Relaxed structures: R3m InSe(0001) on F-43m BeSe(110)

5 cells of InSe(0001) on 4 of BeSe(110), with [10-10] along [1-10]; the film is strained by +4.7% and +2.5% in the plane and −2.6% along its normal. The learned potential PET-MAD placed the film on the substrate, for up to three pairs of terminations. DFT then relaxed up to 6 Å on each side of the interface, with the rest of the substrate held and the rest of the film rigid, and the same atoms of each slab alone.

The interface (40 Be, 30 In and 70 Se atoms), relaxed in r2SCAN+rVV10:
140
Lattice="-7.291 0 0 -3.6455 -10.311 0 0 0 56" pbc="T T F"
Se -7.289 -9.103 7.341
Se -3.643 -9.103 7.341
Se -7.289 -3.948 7.341
Se -3.643 -3.948 7.341
Be -9.112 -8.102 7.889
Be -5.466 -8.102 7.889
Be -5.466 -2.946 7.889
Be -1.821 -2.946 7.889
Be -7.288 -10.3 9.219
Be -3.643 -10.3 9.219
Be -7.288 -5.144 9.219
Be -3.643 -5.144 9.219
Se -9.112 -6.44 9.281
Se -5.467 -6.44 9.281
Se -5.467 -1.284 9.281
Se -1.821 -1.284 9.281
Se -7.29 -9.031 11.089
Se -3.645 -9.031 11.089
Be -9.112 -7.738 11.111
Be -5.467 -7.738 11.111
Se -7.29 -3.875 11.089
Se -3.645 -3.875 11.089
Be -5.467 -2.582 11.111
Be -1.821 -2.582 11.111
Se -9.114 -6.444 12.91
Se -5.468 -6.444 12.91
Be -7.291 -5.155 12.91
Be -3.646 -5.155 12.91
Se -5.468 -1.289 12.91
Se -1.823 -1.289 12.91
Be -3.646 0 12.91
Be 0 0 12.91
Se -7.291 -9.022 14.733
Se -3.646 -9.022 14.733
Be -9.114 -7.733 14.733
Be -5.468 -7.733 14.733
Se -7.291 -3.867 14.733
Se -3.646 -3.867 14.733
Be -5.468 -2.578 14.733
Be -1.823 -2.578 14.733
Se -9.114 -6.444 16.555
Se -5.468 -6.444 16.555
Be -7.291 -5.155 16.555
Be -3.646 -5.155 16.555
Se -5.468 -1.289 16.555
Se -1.823 -1.289 16.555
Be -3.646 0 16.555
Be 0 0 16.555
Se -7.291 -9.022 18.378
Se -3.646 -9.022 18.378
Be -9.114 -7.733 18.378
Be -5.468 -7.733 18.378
Se -7.291 -3.867 18.378
Se -3.646 -3.867 18.378
Be -5.468 -2.578 18.378
Be -1.823 -2.578 18.378
Se -9.114 -6.456 20.204
Se -5.468 -6.456 20.205
Be -7.291 -5.16 20.184
Be -3.645 -5.161 20.182
Se -5.468 -1.3 20.204
Se -1.823 -1.3 20.204
Be -7.291 -0.006 20.182
Be -3.645 -0.003 20.185
Se -7.291 -9.014 22.016
Se -3.645 -9.021 22.014
Se -7.29 -3.86 22.016
Se -3.645 -3.863 22.014
Be -9.116 -7.724 22.074
Be -5.466 -7.725 22.074
Be -5.465 -2.568 22.074
Be -1.825 -2.57 22.073
Be -7.29 -5.494 23.434
Be -3.645 -5.495 23.432
Be -7.29 -0.35 23.424
Be -3.645 -0.328 23.445
Se -9.113 -6.521 23.944
Se -5.467 -6.521 23.944
Se -5.463 -1.367 23.945
Se -1.826 -1.367 23.943
Se -7.283 -9.765 27.01
Se -3.636 -3.603 26.998
Se -3.629 -7.733 27.051
Se -7.278 -5.623 27.083
Se -7.273 -1.524 27.114
In -6.043 -7.717 28.219
In -2.417 -5.649 28.227
In -2.423 -1.532 28.211
In -9.677 -9.766 28.253
In -6.018 -3.584 28.254
In -9.69 -9.773 31.037
In -6.053 -7.714 31.019
In -2.408 -5.65 31.023
In -6.044 -3.588 31.037
In -2.414 -1.527 31.015
Se -7.281 -9.775 32.208
Se -3.635 -7.712 32.208
Se -7.281 -5.65 32.208
Se -3.635 -3.588 32.208
Se -7.281 -1.526 32.208
Se -4.864 -9.773 35.253
Se -8.51 -7.711 35.253
Se -4.865 -5.649 35.253
Se -8.51 -3.587 35.253
Se -4.865 -1.524 35.253
In -7.279 -9.773 36.443
In -3.633 -7.711 36.443
In -7.279 -5.649 36.443
In -3.633 -3.586 36.443
In -7.279 -1.524 36.443
In -7.267 -9.776 39.236
In -3.621 -7.714 39.236
In -7.267 -5.652 39.236
In -3.621 -3.589 39.236
In -7.267 -1.527 39.236
Se -4.85 -9.775 40.425
Se -8.496 -7.712 40.425
Se -4.85 -5.65 40.425
Se -8.496 -3.588 40.425
Se -4.85 -1.526 40.425
Se -9.725 -9.773 43.469
Se -6.08 -7.711 43.469
Se -2.434 -5.649 43.469
Se -6.08 -3.587 43.469
Se -2.434 -1.524 43.469
In -4.848 -9.773 44.66
In -8.494 -7.711 44.66
In -4.848 -5.649 44.66
In -8.494 -3.586 44.66
In -4.848 -1.524 44.66
In -4.848 -9.776 47.46
In -8.493 -7.713 47.46
In -4.848 -5.651 47.46
In -8.493 -3.589 47.46
In -4.848 -1.527 47.46
Se -9.724 -9.775 48.65
Se -6.078 -7.713 48.65
Se -2.433 -5.651 48.65
Se -6.078 -3.589 48.65
Se -2.433 -1.527 48.65

The strained slab of R3m InSe(0001) alone (30 In and 30 Se atoms), relaxed in r2SCAN+rVV10:
60
Lattice="-7.291 0 0 -3.6455 -10.311 0 0 0 35.84" pbc="T T F"
Se -7.28 -9.775 7.112
Se -3.635 -7.712 7.112
Se -7.28 -5.65 7.112
Se -3.634 -3.588 7.112
Se -7.281 -1.526 7.112
In -9.695 -9.775 8.302
In -6.05 -7.713 8.303
In -2.403 -5.651 8.303
In -6.049 -3.588 8.302
In -2.404 -1.526 8.303
In -9.697 -9.773 11.101
In -6.052 -7.712 11.101
In -2.406 -5.65 11.101
In -6.051 -3.588 11.101
In -2.407 -1.526 11.101
Se -7.283 -9.774 12.286
Se -3.637 -7.711 12.286
Se -7.283 -5.649 12.286
Se -3.637 -3.587 12.286
Se -7.283 -1.525 12.286
Se -4.867 -9.772 15.331
Se -8.512 -7.71 15.331
Se -4.867 -5.648 15.331
Se -8.512 -3.586 15.331
Se -4.867 -1.523 15.331
In -7.281 -9.772 16.521
In -3.635 -7.71 16.521
In -7.281 -5.648 16.521
In -3.635 -3.585 16.521
In -7.281 -1.523 16.521
In -7.269 -9.775 19.314
In -3.623 -7.713 19.314
In -7.269 -5.651 19.314
In -3.623 -3.588 19.314
In -7.269 -1.526 19.314
Se -4.853 -9.774 20.502
Se -8.498 -7.711 20.502
Se -4.853 -5.649 20.502
Se -8.498 -3.587 20.502
Se -4.853 -1.525 20.502
Se -9.727 -9.772 23.547
Se -6.082 -7.71 23.547
Se -2.436 -5.648 23.547
Se -6.082 -3.586 23.547
Se -2.436 -1.523 23.547
In -4.851 -9.772 24.737
In -8.496 -7.71 24.737
In -4.851 -5.648 24.737
In -8.496 -3.585 24.737
In -4.851 -1.523 24.737
In -4.85 -9.775 27.538
In -8.496 -7.712 27.538
In -4.85 -5.65 27.538
In -8.496 -3.588 27.538
In -4.85 -1.526 27.538
Se -9.726 -9.774 28.728
Se -6.08 -7.712 28.728
Se -2.435 -5.65 28.728
Se -6.081 -3.588 28.728
Se -2.435 -1.526 28.728
